Computed properties of FrTl2NbSe4 (I-42m)

FrTl2NbSe4 was derived from FrTl2NbS4 (I-42m; itself a constructed crystal) by replacing S by Se.

We optimised the atoms and lattice with plane-wave r2SCAN in our DFT code, keeping the symmetry. We then ran the hybrid HSE06 (our DFT code) on the result. For comparison we relaxed it with PBEsol (our DFT code) and the machine-learned potential PET-MAD-S 1.6.

Computing times, on virtual CPUs of a shared AMD EPYC server
Method | k-points | One run
r2SCAN (our DFT code) | 5×5×5 | 86 s on 1 CPU
PBEsol (our DFT code) | 5×5×5 | 59 s on 1 CPU
r2SCAN+D3(BJ)-ATM (our DFT code) | 5×5×5 | 55 s on 1 CPU
mBEEF (VASP) | 5×5×5 | not given
HSE06 (our DFT code) | 3×3×3 | 68 s on 2 CPUs
DD-r2SCANH (our DFT code) | 3×3×3 | 72 s on 2 CPUs
PET-MAD-S 1.6 | n/a | under 1 s on 1 CPU
One run is the wall time to compute the 8-atom cell from scratch, at fixed geometry with those k-points, plus any analysis of its bands, orbitals and charges, which differs between methods. One run of DD-r2SCANH (our DFT code) leaves out the run for its permittivity.

Spin-orbit coupling is left out of the properties listed below, though the crystal holds Tl.

The crystal is tetragonal (I-42m). Its primitive cell in POSCAR format:
FrTl2NbSe4
1.0
0 4.4513 -5.6539
0 4.4513 5.6539
5.6539 -4.4513 0
Se Nb Tl Fr
4 1 2 1
Direct
0.5294 0.5294 0.3562
0.4706 0.8269 0
0.1731 0.1731 0.6438
0.8269 0.4706 0
0.5 0.5 0
0.5 0 0.5
0 0.5 0.5
0 0 0

Property | Method and value
Band gap (eV) | r2SCAN gives 2.45, HSE06 gives 2.90, PBEsol gives 1.98
Formation energy (eV/atom) | r2SCAN gives −0.911, PBEsol gives −0.693, PET-MAD-S 1.6 gives −0.918
Volume per atom (Å³) | r2SCAN gives 35.57, PBEsol gives 33.50, PET-MAD-S 1.6 gives 35.47
Mean static permittivity | r2SCAN gives 15.2, PBEsol gives 14.8
Bulk modulus (GPa) | PBEsol gives 19, PET-MAD-S 1.6 gives 19
Harmonic-mean electron mass (m_e) | PBEsol gives 0.954

In r2SCAN the gap is nearly direct; the valence edge is mainly Se p; the conduction edge is mainly Nb d and Tl p.

At 0 K, r2SCAN finds no imaginary vibration at the zone centre, though PET-MAD-S 1.6 finds a vibration that is very soft or unstable.